Relaxed structures: RaBiO2I

In RaBiO2I, one I atom in 8 was replaced by Se or Te. All runs used one cell of 40 atoms, in which the atoms and the lattice relaxed.

RaBiO2I (Cmcm), relaxed in HSE06:
{"group": "Cmcm", "cell": {"a": 6.206, "b": 14.858, "c": 5.866}, "sites": [["Bi", "4c", 0, 0.4359, 0.75], ["I", "4c", 0, 0.2498, 0.25], ["O", "8e", 0.2164, 0.5, 0], ["Ra", "4c", 0, 0.1032, 0.75]]}

RaBiO2I (Cmcm), relaxed in r2SCAN:
{"group": "Cmcm", "cell": {"a": 6.228, "b": 14.72, "c": 5.898}, "sites": [["Bi", "4c", 0, 0.435, 0.75], ["I", "4c", 0, 0.25, 0.25], ["O", "8e", 0.2173, 0.5, 0], ["Ra", "4c", 0, 0.1039, 0.75]]}

RaBiO2I (Cmcm), relaxed in r2SCAN+D4:
{"group": "Cmcm", "cell": {"a": 6.209, "b": 14.536, "c": 5.887}, "sites": [["Bi", "4c", 0, 0.434, 0.75], ["I", "4c", 0, 0.25, 0.25], ["O", "8e", 0.2175, 0.5, 0], ["Ra", "4c", 0, 0.1045, 0.75]]}

Se substituting for I in RaBiO2I (Cmcm), 1 in 8, spin-polarized, relaxed in HSE06:
40
Lattice="3.0374 -7.446 5.822 3.0374 7.446 5.822 -12.3639 0 0.1112" pbc="T T T"
O -10.611 -0.008 0.108
Bi -9.286 -0.992 1.546
Bi -3.104 -0.957 1.49
Ra -6.23 1.51 1.494
Ra 0.022 1.51 1.486
O -1.765 0.016 2.932
O -10.633 -0.067 3.04
O -7.961 -0.008 2.984
O -4.452 -0.02 2.976
I -6.334 3.719 4.343
I -3.12 -3.731 4.408
Ra -0.037 -1.549 4.408
Bi -3.117 0.967 4.403
I -0.051 3.715 4.395
Ra -6.188 -1.552 4.493
Bi -9.304 0.95 4.454
I -9.201 -3.727 4.571
O -1.805 -0.021 5.849
O 1.705 0.031 5.846
O 1.28 7.426 5.826
O -1.407 -7.43 5.871
O -7.97 -0.004 5.909
O -4.483 0.071 5.903
O -4.902 7.379 5.873
I -0.067 -3.753 7.312
Bi -3.175 -0.936 7.341
Bi 3.041 -0.936 7.284
Ra -0.067 1.54 7.312
I -3.186 3.745 7.328
I 3.052 3.745 7.297
Se -6.249 -3.654 7.368
Ra -6.249 1.572 7.368
O 4.349 0.071 8.721
O -4.528 -0.004 8.826
O -1.839 0.031 8.779
O 1.671 -0.021 8.775
Ra -6.31 -1.552 10.243
Ra -0.096 -1.549 10.217
Bi 2.983 0.967 10.222
Bi -3.193 0.95 10.282

Se substituting for I in RaBiO2I (Cmcm), 1 in 8, spin-polarized, relaxed in PBEsol:
40
Lattice="3.0143 -7.1569 5.8254 3.0143 7.1569 5.8254 -12.2596 0 0.1059" pbc="T T T"
Bi -9.207 -1.016 1.542
Bi -3.078 -0.965 1.489
Ra -6.187 1.483 1.498
Ra 0.032 1.483 1.481
O -1.722 0.017 2.939
O -10.571 -0.07 3.025
O -7.861 -0.028 2.995
O -4.439 -0.013 2.975
I -3.083 -3.587 4.403
Ra -0.036 -1.517 4.409
Bi -9.225 0.96 4.44
Bi -3.085 0.985 4.405
I -6.265 3.587 4.356
I -0.058 3.57 4.401
Ra -6.128 -1.518 4.506
I -9.135 -3.57 4.554
O 1.673 0.025 5.841
O 1.298 7.144 5.829
O -1.419 -7.14 5.865
O -7.873 0.012 5.913
O -1.762 -0.02 5.86
O -4.472 0.08 5.9
O -7.539 7.129 5.915
O -4.83 7.087 5.885
I -0.063 -3.616 7.315
Bi -3.158 -0.949 7.341
Bi 3.032 -0.949 7.288
Ra -0.063 1.503 7.315
I -3.142 3.603 7.342
I 3.016 3.603 7.287
Se -6.193 -3.559 7.368
Ra -6.193 1.553 7.368
O 4.345 0.08 8.73
O -4.513 0.012 8.823
O -1.799 0.025 8.789
O 1.636 -0.02 8.77
Ra -6.258 -1.518 10.229
Ra -0.091 -1.517 10.22
Bi 2.959 0.985 10.225
Bi -3.161 0.96 10.295

Se substituting for I in RaBiO2I (Cmcm), 1 in 8, spin-polarized, relaxed in r2SCAN:
40
Lattice="3.0484 -7.3701 5.8503 3.0484 7.3701 5.8503 -12.4159 0 0.1155" pbc="T T T"
Bi -3.118 -0.956 1.499
Ra -6.263 1.509 1.504
Ra 0.027 1.509 1.494
Bi -9.326 -1.006 1.556
O -7.988 -0.017 3.005
O -4.478 -0.017 2.993
O -1.768 0.02 2.95
O -10.683 -0.072 3.053
I -3.132 -3.687 4.429
Ra -0.039 -1.544 4.43
Bi -3.132 0.973 4.428
I -6.351 3.689 4.375
I -0.055 3.683 4.419
Ra -6.213 -1.545 4.523
Bi -9.344 0.952 4.474
I -9.252 -3.681 4.589
O -1.419 -7.35 5.897
O -8.003 -0.001 5.946
O -1.808 -0.02 5.882
O 1.709 0.031 5.873
O -4.512 0.076 5.934
O -4.92 7.298 5.91
O 1.291 7.353 5.854
O -7.615 7.353 5.958
I -0.069 -3.72 7.349
Bi 3.054 -0.94 7.323
Ra -0.069 1.536 7.349
I 3.057 3.706 7.326
Se -6.277 -3.657 7.407
Bi -3.193 -0.94 7.374
Ra -6.277 1.574 7.407
I -3.195 3.706 7.371
O -1.848 0.031 8.825
O 1.669 -0.02 8.816
O 4.373 0.076 8.764
O -4.552 -0.001 8.868
Ra -6.341 -1.545 10.29
Ra -0.1 -1.544 10.268
Bi -3.211 0.952 10.339
Bi 2.993 0.973 10.27

Se substituting for I in RaBiO2I (Cmcm), 1 in 8, spin-polarized, relaxed in r2SCAN+D4:
40
Lattice="3.0363 -7.2694 5.8388 3.0363 7.2694 5.8388 -12.3725 0 0.1184" pbc="T T T"
Bi -3.107 -0.956 1.497
Ra -6.242 1.5 1.505
Ra 0.027 1.5 1.489
Bi -9.294 -1.006 1.556
O -1.763 0.023 2.946
O -7.957 -0.017 3.003
O -4.465 -0.02 2.991
O -10.65 -0.073 3.051
I -3.121 -3.637 4.423
Ra -0.041 -1.533 4.421
Bi -3.123 0.979 4.421
I -6.322 3.64 4.375
I -0.057 3.633 4.41
Ra -6.192 -1.536 4.52
Bi -9.313 0.953 4.467
I -9.228 -3.63 4.576
O 1.287 7.25 5.841
O -1.416 -7.246 5.887
O -7.973 -0.002 5.935
O -1.804 -0.023 5.872
O 1.7 0.032 5.861
O -4.497 0.076 5.926
O -4.901 7.196 5.899
O -7.593 7.252 5.947
I -0.071 -3.667 7.335
Bi 3.043 -0.942 7.307
Ra -0.071 1.525 7.335
I 3.039 3.656 7.308
Se -6.257 -3.617 7.395
Bi -3.185 -0.942 7.364
Ra -6.257 1.564 7.395
I -3.181 3.656 7.363
O 4.355 0.076 8.745
O -1.842 0.032 8.81
O 1.662 -0.023 8.798
O -4.541 -0.002 8.854
Ra -0.101 -1.533 10.25
Ra -6.323 -1.536 10.27
Bi -3.202 0.953 10.322
Bi 2.981 0.979 10.25

Te substituting for I in RaBiO2I (Cmcm), 1 in 8, spin-polarized, relaxed in HSE06:
40
Lattice="3.0258 -7.4941 5.8173 3.0258 7.4941 5.8173 -12.3814 0 0.1443" pbc="T T T"
O -10.627 0.018 0.153
Bi -3.113 -0.962 1.499
Ra -6.219 1.512 1.484
Ra -0.006 1.512 1.514
Bi -9.303 -0.983 1.572
O -7.98 0.018 2.991
O -4.454 -0.012 2.98
O -1.773 0.004 2.951
O -10.66 -0.084 3.084
I -6.393 3.737 4.337
I -3.124 -3.748 4.391
Ra -0.044 -1.565 4.421
Bi -3.119 0.966 4.419
I -0.076 3.746 4.425
Ra -6.206 -1.513 4.461
Bi -9.336 0.954 4.48
I -9.188 -3.757 4.623
O 1.255 7.482 5.836
O -1.426 -7.49 5.865
O -7.999 -0.01 5.927
O -1.819 -0.032 5.857
O 1.695 0.037 5.853
O -4.504 0.085 5.915
O -4.921 7.41 5.877
I -0.087 -3.786 7.317
Bi 3.033 -0.937 7.282
Ra -0.087 1.541 7.317
I -3.229 3.768 7.33
I 3.055 3.768 7.303
Te -6.278 -3.739 7.389
Bi -3.207 -0.937 7.351
Ra -6.278 1.573 7.389
O 4.33 0.085 8.719
O -1.869 0.037 8.781
O 1.645 -0.032 8.776
O -4.556 -0.01 8.85
Ra -0.13 -1.565 10.212
Bi 2.945 0.966 10.214
Ra -6.349 -1.513 10.316
Bi -3.219 0.954 10.297

Te substituting for I in RaBiO2I (Cmcm), 1 in 8, spin-polarized, relaxed in r2SCAN:
40
Lattice="3.0393 -7.4228 5.848 3.0393 7.4228 5.848 -12.4266 0 0.1397" pbc="T T T"
O -10.67 0.014 0.145
Bi -3.123 -0.965 1.506
Ra -6.243 1.509 1.492
Ra -0.004 1.509 1.52
Bi -9.337 -0.986 1.576
O -8.003 0.014 3.006
O -4.476 -0.008 2.991
O -1.773 0.003 2.966
O -10.703 -0.083 3.091
I -3.134 -3.706 4.415
Ra -0.043 -1.561 4.443
Bi -3.129 0.969 4.44
I -6.39 3.706 4.375
I -0.074 3.717 4.444
Ra -6.227 -1.508 4.482
Bi -9.371 0.955 4.5
I -9.244 -3.717 4.624
O -1.82 -0.03 5.89
O 1.697 0.034 5.881
O -4.521 0.082 5.941
O -4.931 7.34 5.908
O 1.269 7.414 5.869
O -8.021 -0.008 5.956
Bi 3.047 -0.942 7.319
I 3.059 3.726 7.335
I -0.084 -3.754 7.354
Te -6.297 -3.706 7.424
Bi -3.216 -0.942 7.388
Ra -0.084 1.538 7.354
Ra -6.297 1.568 7.424
I -3.228 3.726 7.372
O -1.865 0.034 8.826
O 1.651 -0.03 8.817
O 4.353 0.082 8.766
O -4.574 -0.008 8.891
Ra -0.126 -1.561 10.265
Bi -3.224 0.955 10.348
Bi 2.961 0.969 10.267
Ra -6.368 -1.508 10.365
O 1.605 0.003 11.742

Te substituting for I in RaBiO2I (Cmcm), 1 in 8, spin-polarized, relaxed in r2SCAN+D4:
40
Lattice="3.0298 -7.331 5.8397 3.0298 7.331 5.8397 -12.395 0 0.1434" pbc="T T T"
O -10.646 0.015 0.147
Bi -3.116 -0.963 1.505
Ra -6.225 1.499 1.491
Ra -0.006 1.499 1.518
Bi -9.313 -0.99 1.576
O -7.981 0.015 3.006
O -4.467 -0.01 2.989
O -1.77 0.002 2.964
O -10.679 -0.084 3.09
I -3.129 -3.66 4.412
Ra -0.044 -1.552 4.436
Bi -3.123 0.976 4.435
I -6.369 3.66 4.379
I -0.073 3.671 4.437
Ra -6.211 -1.498 4.479
Bi -9.349 0.956 4.497
I -9.229 -3.671 4.614
O -8.001 -0.008 5.949
O -1.817 -0.031 5.882
O 1.688 0.034 5.871
O -4.51 0.083 5.933
O -4.918 7.247 5.902
O 1.265 7.321 5.86
I -0.086 -3.706 7.344
Bi 3.039 -0.943 7.308
Ra -0.086 1.526 7.344
I 3.041 3.68 7.321
Te -6.284 -3.662 7.416
Bi -3.211 -0.943 7.381
Ra -6.284 1.557 7.416
I -3.214 3.68 7.368
O -1.86 0.034 8.818
O 1.645 -0.031 8.807
O 4.338 0.083 8.755
O -4.567 -0.008 8.884
Ra -0.128 -1.552 10.252
Bi -3.218 0.956 10.335
Bi 2.951 0.976 10.254
Ra -6.356 -1.498 10.353
O 1.598 0.002 11.725
